Relaxed structures from a DFT study of HCHO adsorbed on Ru(10-11)

They can include metastable forms and reference structures, such as a clean host or a free molecule. Learned potentials proposed many of the starting structures, and made any amorphous part.

A slab (CH2ORu56), relaxed in rev-vdW-DF2 with the first 28 atoms held:
60
Lattice="9.7555 0 0 -4.8777 9.4871 0 0 0 22.5" pbc="T T F"
Ru 3.493 0 6
Ru 8.371 1.355 6
Ru 3.493 2.711 6
Ru -1.385 4.066 6
Ru 3.493 5.421 6
Ru -1.385 6.777 6
Ru 3.493 8.132 6
Ru 0.866 0 6.343
Ru 5.743 1.355 6.343
Ru 0.866 2.711 6.343
Ru 5.744 4.066 6.343
Ru 0.866 5.421 6.343
Ru 5.744 6.777 6.343
Ru 0.866 8.132 6.343
Ru 7.241 0 8.058
Ru 2.363 1.355 8.058
Ru 7.241 2.711 8.058
Ru 2.363 4.066 8.058
Ru -2.515 5.421 8.058
Ru 2.363 6.777 8.058
Ru -2.515 8.132 8.058
Ru 4.614 0 8.401
Ru -0.264 1.355 8.401
Ru 4.614 2.711 8.401
Ru -0.264 4.066 8.401
Ru 4.614 5.421 8.401
Ru -0.264 6.777 8.401
Ru 4.614 8.132 8.401
Ru 6.093 4.083 10.118
Ru 6.106 6.777 10.124
Ru 1.222 0.004 10.154
Ru 6.098 1.368 10.153
Ru 1.222 2.723 10.158
Ru 1.222 5.433 10.164
Ru 1.222 8.136 10.154
Ru 8.346 0.004 10.481
Ru 3.469 1.362 10.485
Ru -1.402 2.727 10.498
Ru 3.47 4.069 10.478
Ru -1.409 5.425 10.479
Ru 3.468 6.786 10.482
Ru -1.4 8.134 10.495
Ru 5.012 0.016 12.143
Ru 0.131 1.346 12.138
Ru 5.019 2.725 12.14
Ru 5.023 5.423 12.135
Ru 5.033 8.133 12.142
Ru 0.142 4.063 12.198
Ru 0.14 6.783 12.189
Ru 2.342 0.022 12.427
Ru 7.216 1.351 12.424
Ru 2.368 2.698 12.43
Ru 2.401 5.429 12.435
Ru 2.357 8.145 12.422
Ru 7.228 4.043 12.493
Ru -2.567 6.799 12.506
C -1.13 4.848 13.895
O -1.069 6.25 13.857
H -0.038 4.42 14.062
H -1.658 4.491 14.806

A slab (CH2ORu56), relaxed in rev-vdW-DF2 with the first 28 atoms held:
60
Lattice="9.7555 0 0 -4.8777 9.4871 0 0 0 22.5" pbc="T T F"
Ru 3.493 0 6
Ru 8.371 1.355 6
Ru 3.493 2.711 6
Ru -1.385 4.066 6
Ru 3.493 5.421 6
Ru -1.385 6.777 6
Ru 3.493 8.132 6
Ru 0.866 0 6.343
Ru 5.743 1.355 6.343
Ru 0.866 2.711 6.343
Ru 5.744 4.066 6.343
Ru 0.866 5.421 6.343
Ru 5.744 6.777 6.343
Ru 0.866 8.132 6.343
Ru 7.241 0 8.058
Ru 2.363 1.355 8.058
Ru 7.241 2.711 8.058
Ru 2.363 4.066 8.058
Ru -2.515 5.421 8.058
Ru 2.363 6.777 8.058
Ru -2.515 8.132 8.058
Ru 4.614 0 8.401
Ru -0.264 1.355 8.401
Ru 4.614 2.711 8.401
Ru -0.264 4.066 8.401
Ru 4.614 5.421 8.401
Ru -0.264 6.777 8.401
Ru 4.614 8.132 8.401
Ru 1.224 0.014 10.15
Ru 6.112 1.36 10.157
Ru 1.225 2.717 10.158
Ru 6.112 4.074 10.156
Ru 1.22 5.425 10.151
Ru 6.096 6.781 10.152
Ru 1.22 8.142 10.153
Ru 8.36 0.018 10.492
Ru 3.472 1.357 10.473
Ru 8.348 2.716 10.485
Ru 3.472 4.077 10.476
Ru -1.394 5.415 10.493
Ru 3.472 6.788 10.483
Ru -1.405 8.132 10.483
Ru 5 0.003 12.141
Ru 4.99 2.718 12.132
Ru 4.995 5.429 12.144
Ru 0.131 6.78 12.138
Ru 5.011 8.145 12.136
Ru 0.137 1.357 12.209
Ru 0.139 4.078 12.207
Ru 2.361 0.005 12.424
Ru 2.408 2.715 12.433
Ru 2.356 5.434 12.425
Ru -2.544 6.781 12.422
Ru 2.336 8.136 12.426
Ru 7.21 1.329 12.469
Ru 7.211 4.111 12.471
O -0.299 2.718 13.797
C 8.071 2.731 13.938
H 7.698 1.807 14.487
H 7.72 3.6 14.565

A slab (CH2ORu56), relaxed in rev-vdW-DF2 with the first 28 atoms held:
60
Lattice="9.7555 0 0 -4.8777 9.4871 0 0 0 22.5" pbc="T T F"
Ru 3.493 0 6
Ru 8.371 1.355 6
Ru 3.493 2.711 6
Ru -1.385 4.066 6
Ru 3.493 5.421 6
Ru -1.385 6.777 6
Ru 3.493 8.132 6
Ru 0.866 0 6.343
Ru 5.743 1.355 6.343
Ru 0.866 2.711 6.343
Ru 5.744 4.066 6.343
Ru 0.866 5.421 6.343
Ru 5.744 6.777 6.343
Ru 0.866 8.132 6.343
Ru 7.241 0 8.058
Ru 2.363 1.355 8.058
Ru 7.241 2.711 8.058
Ru 2.363 4.066 8.058
Ru -2.515 5.421 8.058
Ru 2.363 6.777 8.058
Ru -2.515 8.132 8.058
Ru 4.614 0 8.401
Ru -0.264 1.355 8.401
Ru 4.614 2.711 8.401
Ru -0.264 4.066 8.401
Ru 4.614 5.421 8.401
Ru -0.264 6.777 8.401
Ru 4.614 8.132 8.401
Ru 6.099 1.361 10.15
Ru 1.232 8.144 10.124
Ru 1.222 0.007 10.152
Ru 1.223 2.722 10.158
Ru 6.116 4.071 10.158
Ru 1.222 5.433 10.167
Ru 6.117 6.784 10.165
Ru 8.356 0.013 10.483
Ru 3.47 1.358 10.483
Ru -1.402 2.725 10.496
Ru 3.473 4.064 10.469
Ru -1.405 5.425 10.488
Ru 3.474 6.787 10.469
Ru -1.401 8.123 10.494
Ru 0.137 1.363 12.143
Ru 5.019 2.711 12.132
Ru 4.994 5.424 12.12
Ru 5.006 8.135 12.137
Ru 0.131 9.484 12.137
Ru 0.155 4.079 12.195
Ru 0.139 6.75 12.213
Ru 2.338 0.008 12.422
Ru 7.213 1.349 12.424
Ru 2.376 2.707 12.429
Ru 2.417 5.427 12.437
Ru 2.342 8.135 12.414
Ru 7.212 4 12.489
Ru -2.539 6.861 12.507
O -1.939 5.43 13.886
C -0.527 5.502 13.851
H -0.089 4.452 14.106
H -0.149 6.126 14.682

A slab (CH2ORu56), relaxed in rev-vdW-DF2 with the first 28 atoms held:
60
Lattice="9.7555 0 0 -4.8777 9.4871 0 0 0 22.5" pbc="T T F"
Ru 3.493 0 6
Ru 8.371 1.355 6
Ru 3.493 2.711 6
Ru -1.385 4.066 6
Ru 3.493 5.421 6
Ru -1.385 6.777 6
Ru 3.493 8.132 6
Ru 0.866 0 6.343
Ru 5.743 1.355 6.343
Ru 0.866 2.711 6.343
Ru 5.744 4.066 6.343
Ru 0.866 5.421 6.343
Ru 5.744 6.777 6.343
Ru 0.866 8.132 6.343
Ru 7.241 0 8.058
Ru 2.363 1.355 8.058
Ru 7.241 2.711 8.058
Ru 2.363 4.066 8.058
Ru -2.515 5.421 8.058
Ru 2.363 6.777 8.058
Ru -2.515 8.132 8.058
Ru 4.614 0 8.401
Ru -0.264 1.355 8.401
Ru 4.614 2.711 8.401
Ru -0.264 4.066 8.401
Ru 4.614 5.421 8.401
Ru -0.264 6.777 8.401
Ru 4.614 8.132 8.401
Ru 6.101 1.364 10.145
Ru 1.232 0 10.16
Ru 1.231 2.727 10.162
Ru 6.099 4.074 10.151
Ru 1.224 5.426 10.152
Ru 6.102 6.786 10.153
Ru 1.22 8.143 10.151
Ru 8.37 0.009 10.481
Ru 3.469 1.361 10.48
Ru -1.387 2.714 10.482
Ru 3.479 4.07 10.49
Ru -1.404 5.436 10.486
Ru 3.469 6.776 10.484
Ru -1.398 8.139 10.491
Ru 5.016 0.005 12.142
Ru 5.016 2.718 12.141
Ru 0.129 4.099 12.144
Ru 5.02 5.423 12.147
Ru 0.141 6.79 12.149
Ru 5.007 8.112 12.142
Ru 0.1 1.364 12.17
Ru 7.205 1.364 12.411
Ru 7.229 4.068 12.421
Ru 2.347 5.425 12.423
Ru -2.53 6.785 12.428
Ru 2.354 8.143 12.421
Ru 2.377 2.724 12.481
Ru -2.505 9.484 12.479
O 2.116 1.355 14.086
C 0.704 1.379 14.213
H 0.337 0.471 14.719
H 0.369 2.295 14.727

A slab (CH2ORu56), relaxed in rev-vdW-DF2 with the first 28 atoms held:
60
Lattice="9.7555 0 0 -4.8777 9.4871 0 0 0 22.5" pbc="T T F"
Ru 3.493 0 6
Ru 8.371 1.355 6
Ru 3.493 2.711 6
Ru -1.385 4.066 6
Ru 3.493 5.421 6
Ru -1.385 6.777 6
Ru 3.493 8.132 6
Ru 0.866 0 6.343
Ru 5.743 1.355 6.343
Ru 0.866 2.711 6.343
Ru 5.744 4.066 6.343
Ru 0.866 5.421 6.343
Ru 5.744 6.777 6.343
Ru 0.866 8.132 6.343
Ru 7.241 0 8.058
Ru 2.363 1.355 8.058
Ru 7.241 2.711 8.058
Ru 2.363 4.066 8.058
Ru -2.515 5.421 8.058
Ru 2.363 6.777 8.058
Ru -2.515 8.132 8.058
Ru 4.614 0 8.401
Ru -0.264 1.355 8.401
Ru 4.614 2.711 8.401
Ru -0.264 4.066 8.401
Ru 4.614 5.421 8.401
Ru -0.264 6.777 8.401
Ru 4.614 8.132 8.401
Ru 1.221 2.717 10.143
Ru 1.224 5.427 10.146
Ru 6.106 6.793 10.143
Ru 1.217 0.011 10.151
Ru 6.097 1.359 10.153
Ru 6.109 4.071 10.152
Ru 1.212 8.137 10.15
Ru 8.349 0.009 10.488
Ru 3.497 1.373 10.503
Ru 8.345 2.715 10.485
Ru 3.499 4.06 10.49
Ru -1.412 5.429 10.486
Ru 3.478 6.782 10.478
Ru -1.405 8.133 10.499
Ru 0.134 1.364 12.146
Ru 0.116 4.071 12.138
Ru 4.987 5.434 12.148
Ru 5.006 8.154 12.148
Ru 5.017 2.731 12.202
Ru 0.129 6.779 12.151
Ru 0.123 9.472 12.156
Ru 2.34 0.014 12.428
Ru 7.246 1.292 12.417
Ru 2.321 2.724 12.417
Ru 2.318 5.418 12.415
Ru -2.518 6.828 12.429
Ru 2.34 8.118 12.424
Ru 7.262 4.039 12.466
O 5.904 3.584 13.985
C 5.262 4.831 14.172
H 4.262 4.694 14.622
H 5.887 5.506 14.78
